Relaxed structures from a DFT study of N on O's site in amorphous In-Ga-Zn oxide (In:Ga:Zn = 1:1:2)

They can include metastable forms and reference structures, such as a clean host or a free molecule. Learned potentials proposed many of the starting structures, and made any amorphous part.

A periodic cell (Ga18In18NO89Zn36, charge +1), relaxed in r2SCAN:
162
Lattice="12.7268 0 0 0 12.7268 0 0 0 12.7268" pbc="T T T"
In 4.51 2.467 0.405
O 4.529 0.331 0.472
Zn 10.537 9.658 0.51
Ga 10.586 2.395 0.721
Ga 2.148 4.962 0.836
O 3.564 6.196 0.809
O 11.139 0.442 0.885
Zn 7.855 0.989 0.933
In 5.718 5.849 0.926
O 7.857 5.008 1.007
Zn 0.469 0.289 1.083
Ga 9.647 5.543 1.087
O 12.129 8.558 1.055
O 1.128 11.281 1.203
O 10.923 4.186 1.263
Zn 8.043 10.85 1.326
O 0.606 2.125 1.525
O 6.409 2.005 1.731
Zn 2.586 7.769 1.662
In 5.259 9.617 2.03
O 10.697 10.677 2.222
O 5.828 7.654 2.335
O 8.654 12.471 2.299
Zn 7.157 3.686 2.427
O 6.158 11.4 2.43
O 3.831 2.403 2.495
O 1.571 4.596 2.518
O 9.398 6.634 2.529
Ga 10.515 12.569 2.547
In 4.992 0.513 2.586
O 3.303 9.722 2.642
O 10.51 2.029 2.718
Ga 2.151 11.176 2.679
In 12.384 3.704 2.769
O 5.65 4.916 2.83
O 8.148 9.409 2.804
Zn 7.745 7.513 2.898
Zn 12.651 8.724 2.922
Zn 1.989 1.924 2.997
O 2.863 0.032 3.241
O 1.596 7.661 3.31
Ga 9.831 9.742 3.549
O 8.294 3.842 3.946
O 12.031 5.476 3.904
Ga 10.572 6.609 3.91
O 0.93 10.374 3.922
O 11.03 8.395 3.966
Ga 9.424 2.461 4.115
In 4.376 3.653 4.066
Zn 1.601 5.806 4.062
In 7.443 11.808 4.142
O 11.59 12.616 4.074
In 5.138 6.669 4.21
O 0.68 2.618 4.382
O 5.625 0.428 4.608
O 8.318 1.003 4.634
O 3.528 5.477 4.587
In 2.539 9.099 4.706
O 7.145 6.915 4.806
O 9.234 10.808 4.93
O 4.506 8.482 5.035
Ga 12.556 11.39 5.053
Zn 3.644 0.169 5.2
Zn 12.111 1.451 5.23
Zn 7.922 5.096 5.386
O 9.827 5.876 5.395
Zn 6.749 1.839 5.518
O 3.356 2.142 5.468
O 6.621 10.378 5.458
O 5.881 3.558 5.559
Zn 7.415 8.664 5.58
O 3.461 11.011 5.61
O 10.436 2.444 5.707
Zn 11.893 5.283 5.902
O 1.161 5.182 5.962
Ga 4.933 10.037 6.043
O 11.799 10.072 6.069
O 0.631 12.697 6.089
Zn 9.349 0.755 6.24
In 1.724 3.208 6.308
O 1.644 8.306 6.381
In 9.899 10.347 6.912
Zn 4.713 2.928 6.972
O 11.705 7.226 7.002
O 8.763 8.583 6.958
Ga 12.717 8.769 6.968
Zn 2.041 6.515 7.058
Zn 9.633 6.742 7.065
O 7.959 1.712 7.227
O 10.37 12.301 7.199
Zn 9.664 3.44 7.395
O 8.34 4.914 7.361
O 0.37 2.221 7.608
O 3.877 6.49 7.613
O 11.397 4.616 7.654
Ga 0.701 0.429 7.839
O 5.225 9.479 7.762
O 5.311 1.304 7.877
O 3.144 3.57 7.936
Zn 4.974 7.734 8.531
Ga 11.808 6.263 8.633
O 0.185 9.536 8.628
Ga 6.993 1.237 8.671
Ga 3.937 5.057 8.693
Zn 10.525 0.392 8.837
O 6.802 7.036 8.822
O 2.249 0.039 8.873
O 5.676 4.368 8.87
Ga 7.318 5.261 8.867
O 0.999 6.559 8.886
O 10.24 2.344 9.004
O 9.965 6.983 9.086
In 8.373 8.382 9.065
O 9.723 10.067 9.238
In 12.078 3.286 9.253
Zn 5.553 10.347 9.33
O 12.432 12.55 9.333
In 4.088 0.711 9.38
O 6.827 12.22 9.554
In 1.603 8.47 9.726
Zn 11.489 9.603 10.016
O 3.685 8.327 10.122
O 7.273 2.156 10.207
O 11.73 5.226 10.206
N 5.465 12.024 10.242
O 7.109 9.56 10.266
Ga 1.293 12.123 10.342
O 1.026 3.382 10.437
O 8.254 4.798 10.429
O 3.269 5.373 10.405
O 9.629 0.1 10.544
Zn 5.77 3.335 10.486
Zn 1.029 5.446 10.612
Zn 9.17 2.115 10.689
Zn 2.889 3.471 10.738
Zn 9.896 5.77 10.7
O 4.24 2.145 10.833
In 8.466 11.134 10.834
O 1.97 10.517 10.857
O 12.664 8.286 11.041
Zn 3.923 6.861 11.548
In 11.457 0.097 11.56
O 11.432 2.274 11.723
Zn 3.661 9.649 11.651
O 11.551 10.71 11.739
O 0.873 0.46 11.78
Zn 6.903 8.721 12.024
Zn 7.711 3.964 12.108
O 5.809 7.21 12.102
Zn 0.709 2.527 12.205
Ga 5.623 11.989 12.199
O 5.703 4.026 12.349
O 10.215 6.564 12.416
O 0.888 5.767 12.503
Zn 12.118 6.973 12.5
In 0.675 9.75 12.529
O 8.662 9.698 12.531
O 7.426 12.153 12.496
O 5.261 10.156 12.636
O 8.854 2.379 12.678
O 2.629 3.381 12.722
O 2.451 8.611 12.722

A periodic cell (Ga18In18NO89Zn36, charge +1), relaxed in HSE06:
162
Lattice="12.7268 0 0 0 12.7268 0 0 0 12.7268" pbc="T T T"
O 2.433 8.654 0.031
In 4.51 2.466 0.402
O 4.552 0.341 0.466
Zn 10.55 9.683 0.507
Ga 10.572 2.373 0.755
Ga 2.164 4.961 0.812
O 3.57 6.197 0.782
O 11.145 0.421 0.901
Zn 7.847 0.98 0.939
In 5.717 5.845 0.923
O 7.864 5.004 1.011
Zn 0.458 0.297 1.085
Ga 9.653 5.524 1.104
O 12.137 8.579 1.052
O 1.132 11.294 1.212
O 10.908 4.153 1.327
Zn 8.046 10.842 1.32
O 0.601 2.138 1.537
O 6.407 2.005 1.739
Zn 2.595 7.757 1.657
In 5.248 9.626 2.026
O 10.675 10.686 2.222
O 5.81 7.669 2.328
O 8.631 12.451 2.31
Zn 7.159 3.694 2.429
O 6.143 11.396 2.431
O 3.839 2.413 2.49
O 1.589 4.629 2.5
O 9.394 6.619 2.536
In 4.999 0.522 2.576
Ga 10.489 12.577 2.56
O 10.434 1.958 2.713
O 3.314 9.741 2.66
Ga 2.154 11.179 2.681
In 12.427 3.745 2.758
O 5.655 4.933 2.82
O 8.147 9.395 2.783
Zn 7.737 7.509 2.886
Zn 12.657 8.733 2.921
Zn 1.995 1.925 2.999
O 2.868 0.038 3.224
O 1.606 7.679 3.306
Ga 9.819 9.739 3.534
O 12.039 5.495 3.896
Ga 10.58 6.62 3.901
O 11.027 8.403 3.948
O 0.934 10.387 3.928
In 4.38 3.665 4.048
O 8.273 3.808 3.974
Ga 9.399 2.425 4.124
Zn 1.627 5.827 4.057
In 7.425 11.794 4.137
O 11.569 12.596 4.089
In 5.143 6.686 4.199
O 0.661 2.638 4.368
O 5.611 0.42 4.59
O 3.552 5.484 4.563
O 8.3 0.967 4.651
In 2.535 9.107 4.703
O 7.14 6.928 4.795
O 9.198 10.756 4.933
O 4.486 8.471 5.043
Ga 12.554 11.389 5.059
Zn 3.644 0.159 5.173
Zn 12.104 1.449 5.203
O 3.321 2.144 5.442
Zn 7.957 5.123 5.371
O 9.84 5.899 5.389
O 6.594 10.372 5.442
Zn 6.74 1.832 5.507
O 5.84 3.524 5.543
Zn 7.432 8.681 5.578
O 3.449 11.002 5.608
O 10.421 2.418 5.705
Zn 11.912 5.319 5.896
O 1.178 5.193 5.953
Ga 4.916 10.027 6.038
O 11.801 10.08 6.089
O 0.607 12.702 6.097
Zn 9.321 0.763 6.269
In 1.722 3.224 6.288
O 1.631 8.307 6.359
Zn 4.672 2.88 6.944
In 9.895 10.33 6.901
O 11.709 7.235 7.011
O 8.762 8.582 6.973
Ga 12.724 8.774 6.978
Zn 2.043 6.532 7.068
Zn 9.638 6.736 7.075
O 7.942 1.748 7.234
O 10.265 12.27 7.244
Zn 9.658 3.439 7.401
O 8.347 4.934 7.363
O 0.404 2.234 7.599
O 11.401 4.624 7.635
O 3.877 6.492 7.629
Ga 0.734 0.446 7.837
O 5.196 9.495 7.763
O 5.303 1.3 7.899
O 3.141 3.584 7.907
Zn 4.981 7.742 8.518
Ga 11.812 6.265 8.631
O 0.204 9.524 8.637
Ga 6.989 1.258 8.675
Ga 3.951 5.045 8.679
O 6.817 7.051 8.831
O 2.262 0.056 8.892
Zn 10.557 0.381 8.852
O 5.688 4.388 8.889
Ga 7.325 5.274 8.874
O 0.995 6.572 8.893
O 10.271 2.338 9.005
O 9.976 6.985 9.095
In 8.392 8.379 9.072
In 12.095 3.296 9.207
O 9.728 10.048 9.259
Zn 5.597 10.365 9.308
O 12.452 12.558 9.309
In 4.104 0.692 9.402
O 6.824 12.242 9.575
In 1.601 8.468 9.748
Zn 11.502 9.607 10.02
O 3.668 8.314 10.142
O 7.292 2.173 10.204
O 11.735 5.208 10.18
N 5.49 12.033 10.242
O 7.127 9.567 10.255
Ga 1.284 12.125 10.34
O 1.009 3.367 10.429
O 8.254 4.813 10.435
O 3.272 5.345 10.387
Zn 5.771 3.333 10.487
O 9.646 0.085 10.557
Zn 1.021 5.43 10.606
Zn 9.188 2.099 10.698
Zn 2.873 3.453 10.733
Zn 9.911 5.761 10.702
O 4.241 2.144 10.824
In 8.48 11.128 10.836
O 1.964 10.527 10.858
O 12.676 8.299 11.055
Zn 3.967 6.821 11.509
In 11.451 0.101 11.585
Zn 3.647 9.638 11.663
O 11.571 10.723 11.737
O 0.853 0.456 11.775
O 11.415 2.262 11.765
Zn 6.892 8.73 12.007
Zn 7.715 3.962 12.113
O 5.831 7.192 12.104
Zn 0.683 2.526 12.202
Ga 5.633 11.984 12.197
O 5.704 4.018 12.36
O 10.247 6.514 12.432
O 0.89 5.757 12.497
Zn 12.136 6.991 12.512
O 8.673 9.704 12.518
In 0.678 9.774 12.536
O 7.43 12.144 12.49
O 5.263 10.153 12.635
O 8.851 2.372 12.689
O 2.632 3.372 12.718

A periodic cell (Ga18In18NO89Zn36, net moment 1 μB), relaxed in r2SCAN:
162
Lattice="12.7268 0 0 0 12.7268 0 0 0 12.7268" pbc="T T T"
O 5.279 10.002 0.158
In 4.452 2.438 0.403
Zn 10.73 9.887 0.5
O 4.409 0.317 0.568
Ga 10.579 2.382 0.713
Ga 2.102 4.986 0.847
O 11.191 0.432 0.898
Zn 7.788 0.958 0.866
In 5.642 5.798 0.939
O 3.517 6.197 0.895
O 7.839 4.987 1.027
O 12.198 8.624 1.017
Zn 0.543 0.262 1.053
Ga 9.64 5.513 1.087
Zn 8.092 10.878 1.165
O 1.244 11.259 1.195
O 10.908 4.159 1.295
O 0.634 2.087 1.571
O 6.395 1.987 1.745
Zn 2.71 7.889 1.668
O 8.681 12.458 2.239
O 10.798 10.715 2.339
O 6.191 11.542 2.313
Zn 7.136 3.665 2.438
O 5.803 7.605 2.383
In 5.459 9.646 2.429
O 3.797 2.417 2.523
O 1.528 4.601 2.521
O 9.387 6.574 2.545
In 4.956 0.556 2.637
O 8.155 9.372 2.592
Ga 10.534 12.613 2.566
O 10.485 2.008 2.717
O 3.381 9.711 2.723
Ga 2.207 11.159 2.712
In 12.381 3.672 2.788
O 5.631 4.879 2.856
Zn 7.734 7.461 2.853
Zn 12.634 8.777 2.901
Zn 1.971 1.885 3.055
O 2.865 0.021 3.32
O 1.579 7.691 3.263
Ga 9.775 9.716 3.487
O 12.021 5.458 3.919
Ga 10.575 6.6 3.912
O 10.998 8.389 3.915
O 0.913 10.402 3.925
O 8.217 3.771 4.015
Zn 1.585 5.834 4.04
Ga 9.424 2.445 4.129
In 4.344 3.633 4.115
In 7.427 11.845 4.054
O 11.495 12.646 4.178
In 5.146 6.626 4.26
O 0.671 2.619 4.419
O 8.337 0.958 4.636
O 3.498 5.456 4.6
O 5.639 0.411 4.651
In 2.467 9.073 4.723
O 6.31 10.098 4.747
O 7.168 6.94 4.793
O 8.986 10.554 4.971
Ga 12.519 11.401 5.064
O 4.337 8.305 5.191
Zn 3.636 0.12 5.274
Zn 12.113 1.473 5.326
Zn 7.937 5.138 5.38
O 9.822 5.887 5.404
Zn 6.765 1.891 5.471
O 3.335 2.091 5.526
Zn 7.541 8.783 5.472
O 5.8 3.534 5.629
O 3.464 10.952 5.641
O 10.418 2.471 5.721
Zn 11.88 5.287 5.917
O 1.149 5.218 5.964
Ga 4.921 9.912 5.976
O 11.728 10.068 6.046
O 0.643 12.673 6.101
Zn 9.313 0.815 6.302
In 1.741 3.253 6.322
O 1.567 8.295 6.392
O 11.627 7.248 7.024
O 8.687 8.595 7.005
Ga 12.65 8.777 6.972
In 9.864 10.348 6.986
Zn 4.691 2.794 7.065
Zn 2.078 6.526 7.056
Zn 9.569 6.755 7.082
O 7.918 1.845 7.185
O 10.357 12.312 7.168
Zn 9.602 3.467 7.415
O 8.307 4.971 7.375
O 0.339 2.236 7.55
O 11.365 4.622 7.656
O 3.901 6.569 7.671
O 5.514 9.564 7.669
Ga 0.734 0.459 7.836
O 3.154 3.642 7.931
O 5.268 1.158 7.983
Ga 7.05 1.035 8.576
Ga 11.774 6.265 8.64
Zn 5.005 7.877 8.55
O 0.18 9.569 8.608
Ga 3.963 5.113 8.723
Zn 10.514 0.375 8.832
O 2.247 0.094 8.88
O 5.668 4.358 8.929
Ga 7.29 5.271 8.905
O 0.969 6.562 8.858
O 6.792 7.046 8.93
O 10.22 2.348 8.992
O 7.356 11.975 8.961
O 9.924 6.943 9.118
In 8.377 8.384 9.137
Zn 5.896 10.696 9.132
In 12.065 3.282 9.238
O 9.787 10.034 9.226
O 12.43 12.617 9.32
In 4.132 0.519 9.554
In 1.611 8.47 9.654
Zn 11.532 9.643 10.05
O 3.68 8.351 10.06
O 7.209 1.934 10.165
O 11.725 5.214 10.204
O 7.111 9.569 10.33
Ga 1.277 12.145 10.329
O 1.03 3.376 10.395
O 8.265 4.667 10.416
O 3.212 5.386 10.415
Zn 5.801 3.201 10.461
O 9.696 0.153 10.576
Zn 9.085 2.112 10.638
Zn 1.028 5.439 10.594
N 4.799 11.506 10.565
Zn 2.898 3.459 10.692
Zn 9.882 5.703 10.706
In 8.456 11.222 10.749
O 1.965 10.529 10.792
O 4.217 2.1 10.86
O 12.705 8.287 11.024
Zn 3.736 9.822 11.465
In 11.509 0.161 11.559
Zn 3.743 6.929 11.601
O 11.813 10.805 11.688
O 0.942 0.502 11.777
O 11.492 2.317 11.767
Zn 6.379 8.706 11.839
O 5.694 7.014 12.016
Zn 7.676 3.946 12.139
Zn 0.744 2.549 12.21
O 5.691 3.955 12.349
O 10.216 6.513 12.412
O 9.012 10.036 12.43
Ga 5.455 11.84 12.392
O 7.257 12.193 12.377
O 0.876 5.803 12.485
Zn 12.097 7.012 12.479
In 0.819 9.723 12.496
O 2.63 8.614 12.624
O 8.848 2.352 12.654
O 2.599 3.411 12.706

A periodic cell (Ga18In18NO89Zn36, net moment 1 μB), relaxed in HSE06:
162
Lattice="12.7268 0 0 0 12.7268 0 0 0 12.7268" pbc="T T T"
O 5.26 10.014 0.125
In 4.454 2.445 0.401
Zn 10.73 9.898 0.493
O 4.426 0.336 0.561
Ga 10.568 2.363 0.745
Ga 2.108 4.978 0.836
O 11.193 0.408 0.909
Zn 7.78 0.949 0.871
In 5.643 5.794 0.935
O 3.522 6.184 0.881
O 7.848 4.99 1.029
O 12.202 8.639 1.018
Zn 0.528 0.265 1.054
Ga 9.647 5.502 1.105
Zn 8.097 10.867 1.159
O 1.243 11.267 1.205
O 10.894 4.134 1.348
O 0.625 2.094 1.585
Zn 2.692 7.864 1.674
O 6.395 1.987 1.752
O 8.662 12.435 2.245
O 10.776 10.711 2.333
O 6.165 11.527 2.316
Zn 7.141 3.674 2.439
O 5.792 7.622 2.378
In 5.429 9.647 2.403
O 3.808 2.427 2.521
O 1.535 4.621 2.514
In 4.963 0.564 2.625
O 9.384 6.569 2.552
O 8.153 9.368 2.589
Ga 10.514 12.604 2.571
O 10.433 1.957 2.711
O 3.375 9.719 2.723
Ga 2.205 11.162 2.716
In 12.407 3.7 2.785
O 5.638 4.896 2.844
Zn 7.729 7.466 2.848
Zn 12.632 8.78 2.904
Zn 1.978 1.894 3.054
O 2.871 0.026 3.3
O 1.58 7.699 3.275
Ga 9.767 9.713 3.482
O 12.02 5.466 3.919
Ga 10.576 6.604 3.91
O 10.992 8.39 3.906
O 0.918 10.41 3.934
O 8.215 3.75 4.025
Zn 1.607 5.841 4.044
In 7.413 11.826 4.045
Ga 9.405 2.414 4.132
In 4.356 3.645 4.099
In 5.149 6.644 4.246
O 11.493 12.624 4.173
O 0.66 2.633 4.411
O 5.63 0.404 4.629
O 8.325 0.924 4.641
O 3.524 5.46 4.577
In 2.466 9.08 4.722
O 7.159 6.943 4.785
O 6.312 10.109 4.77
O 8.98 10.536 4.968
Ga 12.517 11.396 5.074
Zn 3.644 0.118 5.245
O 4.332 8.313 5.17
Zn 12.11 1.463 5.291
Zn 7.956 5.146 5.37
O 9.826 5.904 5.403
Zn 6.764 1.87 5.473
O 3.316 2.101 5.504
Zn 7.542 8.786 5.475
O 5.789 3.507 5.604
O 3.455 10.949 5.632
O 10.411 2.445 5.71
Zn 11.897 5.31 5.916
O 1.168 5.215 5.964
Ga 4.91 9.913 5.969
O 11.735 10.067 6.065
O 0.619 12.677 6.112
Zn 9.307 0.805 6.304
In 1.744 3.256 6.313
O 1.562 8.294 6.374
Zn 4.677 2.791 7.038
O 11.638 7.252 7.031
O 8.69 8.598 7.011
Ga 12.662 8.778 6.984
In 9.866 10.337 6.979
Zn 2.071 6.539 7.072
Zn 9.575 6.753 7.089
O 7.924 1.847 7.187
O 10.318 12.291 7.185
Zn 9.596 3.455 7.419
O 8.31 4.976 7.379
O 0.375 2.245 7.559
O 11.368 4.626 7.644
O 3.894 6.568 7.687
O 5.479 9.567 7.664
Ga 0.744 0.466 7.84
O 3.161 3.646 7.914
O 5.283 1.173 7.977
Zn 5.005 7.878 8.547
Ga 7.061 1.046 8.582
Ga 11.775 6.267 8.638
O 0.204 9.56 8.617
Ga 3.968 5.105 8.72
Zn 10.534 0.363 8.839
O 2.249 0.096 8.892
O 5.674 4.383 8.942
Ga 7.298 5.285 8.91
O 0.962 6.577 8.87
O 6.806 7.06 8.933
O 10.248 2.341 8.995
O 7.369 11.996 8.976
O 9.932 6.951 9.123
In 8.391 8.389 9.133
Zn 5.919 10.703 9.105
In 12.078 3.292 9.2
O 9.791 10.025 9.219
O 12.445 12.612 9.313
In 4.122 0.57 9.526
In 1.607 8.471 9.686
Zn 11.541 9.656 10.046
O 3.667 8.34 10.083
O 7.231 1.96 10.156
O 11.723 5.2 10.182
O 7.126 9.571 10.315
Ga 1.275 12.138 10.335
O 1.01 3.366 10.395
O 8.261 4.692 10.427
O 3.206 5.371 10.405
Zn 5.809 3.209 10.458
N 4.839 11.59 10.532
O 9.711 0.138 10.583
Zn 9.108 2.095 10.649
Zn 1.011 5.427 10.594
Zn 2.878 3.457 10.703
Zn 9.891 5.711 10.71
In 8.455 11.224 10.743
O 4.219 2.119 10.849
O 1.981 10.539 10.813
O 12.707 8.301 11.035
Zn 3.713 9.761 11.52
In 11.505 0.162 11.576
Zn 3.76 6.895 11.592
O 11.821 10.816 11.686
O 0.924 0.498 11.774
O 11.475 2.303 11.806
Zn 6.394 8.711 11.824
O 5.698 7.026 12.039
Zn 7.686 3.944 12.145
Zn 0.722 2.544 12.211
O 5.694 3.951 12.361
O 10.242 6.479 12.43
O 9.01 10.037 12.413
Ga 5.454 11.851 12.382
O 7.253 12.185 12.374
O 0.869 5.781 12.488
Zn 12.114 7.026 12.494
In 0.812 9.743 12.503
O 8.847 2.345 12.665
O 2.598 3.398 12.712
O 2.576 8.596 12.652

A periodic cell (Ga18In18NO89Zn36, charge -1), relaxed in r2SCAN:
162
Lattice="12.7268 0 0 0 12.7268 0 0 0 12.7268" pbc="T T T"
In 4.455 2.409 0.4
O 5.661 10.024 0.367
Zn 10.73 9.892 0.52
O 4.47 0.294 0.595
Ga 10.584 2.391 0.718
Ga 2.103 5.012 0.828
O 11.207 0.435 0.917
Zn 7.804 0.96 0.894
In 5.616 5.808 0.92
O 3.499 6.247 0.872
O 7.831 4.997 1.016
O 12.215 8.623 1.007
Zn 0.556 0.254 1.058
Ga 9.633 5.512 1.073
Zn 8.007 10.867 1.15
O 1.257 11.251 1.188
O 10.92 4.176 1.276
O 0.656 2.08 1.572
Zn 2.775 7.979 1.631
O 6.416 2 1.767
O 8.706 12.445 2.256
Zn 7.135 3.686 2.432
O 5.795 7.592 2.405
O 10.831 10.694 2.37
O 6.219 11.598 2.436
O 3.804 2.421 2.532
O 1.514 4.623 2.496
O 9.38 6.567 2.536
In 5.541 9.664 2.504
O 8.144 9.36 2.632
Ga 10.544 12.591 2.568
In 4.983 0.573 2.665
O 10.504 2.045 2.721
O 3.429 9.728 2.727
Ga 2.237 11.162 2.697
In 12.385 3.668 2.779
O 5.615 4.88 2.845
Zn 7.725 7.44 2.86
Zn 12.639 8.789 2.893
Zn 1.982 1.874 3.062
O 1.607 7.717 3.23
O 2.876 0.022 3.329
Ga 9.771 9.715 3.504
O 12.011 5.452 3.91
Ga 10.564 6.589 3.907
O 10.998 8.374 3.905
O 0.932 10.412 3.916
O 8.197 3.766 4.024
Zn 1.586 5.857 4.008
Ga 9.43 2.46 4.13
In 4.354 3.632 4.13
In 7.456 11.869 4.109
O 11.519 12.666 4.165
In 5.132 6.629 4.262
O 0.68 2.623 4.413
O 3.487 5.455 4.591
O 5.637 0.448 4.708
O 8.347 0.983 4.656
In 2.483 9.084 4.714
O 7.154 6.928 4.809
O 6.322 10.1 4.796
O 9.004 10.58 4.986
Ga 12.527 11.407 5.05
O 4.341 8.31 5.218
Zn 3.65 0.119 5.287
Zn 12.12 1.484 5.334
Zn 7.907 5.124 5.393
O 9.795 5.869 5.387
Zn 6.77 1.919 5.498
O 3.338 2.092 5.535
Zn 7.531 8.765 5.495
O 10.424 2.486 5.722
O 5.785 3.551 5.668
O 3.469 10.951 5.653
O 1.144 5.226 5.936
Zn 11.874 5.276 5.904
Ga 4.925 9.918 6.019
O 11.703 10.069 5.998
O 0.656 12.671 6.095
Zn 9.315 0.842 6.33
In 1.748 3.271 6.31
O 1.544 8.291 6.363
Ga 12.601 8.746 6.9
Zn 2.084 6.526 7.028
O 11.611 7.2 6.97
O 8.704 8.597 6.999
In 9.864 10.374 7.007
Zn 4.679 2.746 7.101
Zn 9.551 6.748 7.064
O 7.909 1.858 7.205
O 10.393 12.335 7.151
Zn 9.592 3.469 7.43
O 8.297 4.969 7.381
O 0.338 2.247 7.523
O 11.359 4.603 7.643
O 3.907 6.552 7.635
O 5.516 9.59 7.71
Ga 0.753 0.477 7.823
O 3.144 3.649 7.923
O 5.255 1.135 8.059
Zn 4.985 7.887 8.525
Ga 7.056 1 8.59
Ga 11.757 6.247 8.617
O 0.067 9.509 8.551
Ga 3.957 5.116 8.717
Zn 10.502 0.367 8.838
O 0.945 6.527 8.819
O 2.256 0.117 8.877
O 5.655 4.352 8.94
Ga 7.271 5.272 8.907
O 6.779 7.046 8.888
O 7.455 11.958 8.915
O 10.214 2.349 9.002
O 9.926 6.939 9.099
In 8.369 8.382 9.13
In 12.068 3.268 9.231
O 9.783 10.036 9.221
Zn 5.93 10.722 9.21
O 12.423 12.661 9.3
In 1.528 8.456 9.587
In 4.156 0.411 9.65
O 3.593 8.318 9.977
Zn 11.505 9.633 10.065
O 7.216 1.927 10.171
O 11.716 5.198 10.189
Ga 1.253 12.16 10.296
O 1.033 3.366 10.388
O 8.251 4.683 10.417
O 3.201 5.386 10.405
O 7.145 9.538 10.354
Zn 5.787 3.168 10.453
O 9.711 0.153 10.587
Zn 1.029 5.431 10.573
Zn 9.084 2.094 10.653
Zn 2.908 3.454 10.685
Zn 9.878 5.702 10.693
O 1.77 10.476 10.665
N 4.768 11.42 10.659
In 8.457 11.222 10.767
O 4.206 2.077 10.873
O 12.675 8.262 11.013
Zn 3.635 9.933 11.206
In 11.512 0.152 11.578
Zn 3.735 6.993 11.563
O 11.789 10.798 11.703
O 0.948 0.489 11.774
O 11.508 2.31 11.782
Zn 6.375 8.716 11.891
O 5.684 7.005 11.979
Zn 7.661 3.942 12.132
Zn 0.76 2.542 12.21
O 5.681 3.944 12.349
O 10.205 6.515 12.399
Ga 5.502 11.792 12.381
O 7.303 12.244 12.382
O 0.878 5.818 12.459
Zn 12.085 7.008 12.472
In 0.823 9.717 12.467
O 9.025 10.047 12.454
O 2.724 8.74 12.578
O 8.857 2.368 12.663
O 2.607 3.424 12.705

A periodic cell (Ga18In18NO89Zn36, charge -1), relaxed in HSE06:
162
Lattice="12.7268 0 0 0 12.7268 0 0 0 12.7268" pbc="T T T"
In 4.454 2.41 0.401
O 5.715 10.033 0.377
Zn 10.739 9.918 0.514
O 4.492 0.309 0.593
Ga 10.569 2.372 0.75
Ga 2.114 5.015 0.813
O 11.209 0.408 0.925
Zn 7.797 0.95 0.902
In 5.611 5.8 0.917
O 3.502 6.25 0.851
O 7.838 4.998 1.018
O 12.231 8.643 1.002
Zn 0.537 0.258 1.058
Ga 9.638 5.5 1.09
Zn 7.994 10.848 1.132
O 1.262 11.261 1.193
O 10.903 4.148 1.337
O 0.647 2.088 1.587
Zn 2.781 7.986 1.62
O 6.419 1.999 1.78
O 8.685 12.41 2.257
Zn 7.137 3.693 2.433
O 5.784 7.604 2.407
O 10.816 10.693 2.366
O 3.813 2.43 2.534
O 1.526 4.649 2.484
O 9.379 6.563 2.54
In 5.531 9.668 2.496
O 6.188 11.594 2.458
O 8.138 9.353 2.629
Ga 10.519 12.586 2.572
In 4.989 0.583 2.662
O 10.437 1.98 2.711
O 3.433 9.739 2.726
Ga 2.24 11.165 2.696
In 12.418 3.7 2.773
O 5.619 4.892 2.834
Zn 7.72 7.44 2.854
Zn 12.643 8.796 2.891
Zn 1.988 1.879 3.064
O 1.619 7.733 3.226
O 2.879 0.027 3.314
Ga 9.764 9.713 3.493
O 12.013 5.465 3.905
Ga 10.567 6.597 3.902
O 10.996 8.379 3.889
O 0.94 10.422 3.921
O 8.193 3.749 4.035
Zn 1.617 5.874 4.002
Ga 9.405 2.428 4.131
In 4.366 3.639 4.122
In 7.445 11.848 4.102
O 11.512 12.646 4.162
In 5.138 6.645 4.252
O 0.664 2.64 4.403
O 3.515 5.459 4.571
O 5.62 0.44 4.7
O 8.328 0.95 4.659
In 2.487 9.092 4.708
O 7.148 6.93 4.803
O 6.32 10.104 4.815
O 8.995 10.556 4.981
Ga 12.527 11.404 5.053
O 4.337 8.314 5.206
Zn 3.652 0.112 5.262
Zn 12.112 1.476 5.298
Zn 7.934 5.136 5.384
O 9.804 5.891 5.385
Zn 6.76 1.891 5.505
O 3.308 2.098 5.519
Zn 7.538 8.768 5.492
O 3.461 10.942 5.649
O 10.408 2.458 5.712
O 5.76 3.512 5.66
O 1.167 5.228 5.928
Zn 11.897 5.308 5.899
Ga 4.916 9.917 6.019
O 11.712 10.07 6.012
O 0.631 12.678 6.101
Zn 9.3 0.831 6.33
In 1.748 3.279 6.301
O 1.54 8.289 6.337
Ga 12.615 8.748 6.905
Zn 2.084 6.539 7.036
O 11.621 7.206 6.975
O 8.706 8.598 7.003
In 9.868 10.358 6.997
Zn 4.649 2.716 7.088
Zn 9.558 6.746 7.071
O 7.898 1.841 7.211
O 10.345 12.312 7.167
Zn 9.596 3.464 7.43
O 8.302 4.969 7.384
O 0.37 2.259 7.528
O 11.367 4.609 7.627
O 3.904 6.549 7.65
O 5.485 9.599 7.715
Ga 0.769 0.488 7.821
O 3.145 3.656 7.909
O 5.247 1.132 8.086
Zn 4.988 7.886 8.52
Ga 7.05 1.005 8.605
Ga 11.76 6.249 8.613
O 0.086 9.496 8.554
Ga 3.962 5.106 8.714
Zn 10.52 0.365 8.838
O 0.941 6.54 8.824
O 2.257 0.124 8.892
Ga 7.278 5.279 8.912
O 6.795 7.054 8.887
O 7.442 11.97 8.948
O 10.24 2.35 9.003
O 5.661 4.372 8.959
O 9.935 6.947 9.103
In 8.379 8.385 9.125
In 12.082 3.279 9.194
O 9.786 10.026 9.21
Zn 5.935 10.72 9.217
O 12.431 12.667 9.281
In 1.523 8.452 9.61
In 4.15 0.41 9.668
O 3.578 8.314 9.984
Zn 11.514 9.648 10.059
O 7.233 1.951 10.165
O 11.718 5.187 10.166
O 7.161 9.532 10.348
Ga 1.235 12.165 10.294
O 1.016 3.355 10.39
O 8.249 4.702 10.426
O 3.198 5.373 10.398
Zn 5.784 3.167 10.452
O 9.723 0.142 10.586
Zn 1.019 5.419 10.571
Zn 9.1 2.081 10.662
Zn 2.892 3.447 10.695
Zn 9.888 5.705 10.694
O 1.758 10.487 10.663
N 4.765 11.427 10.667
In 8.459 11.223 10.764
O 4.204 2.079 10.873
O 12.682 8.276 11.022
Zn 3.617 9.943 11.19
Zn 3.756 6.984 11.549
In 11.5 0.158 11.594
O 11.801 10.813 11.695
O 0.924 0.489 11.77
O 11.49 2.3 11.825
Zn 6.408 8.715 11.898
O 5.694 7.012 12.001
Zn 7.666 3.943 12.137
Zn 0.739 2.541 12.213
O 5.682 3.935 12.364
O 10.233 6.476 12.415
O 9.034 10.051 12.437
Ga 5.51 11.794 12.379
O 7.306 12.245 12.372
O 0.874 5.806 12.457
Zn 12.1 7.026 12.484
In 0.828 9.739 12.468
O 2.716 8.768 12.583
O 8.854 2.361 12.672
O 2.607 3.417 12.712
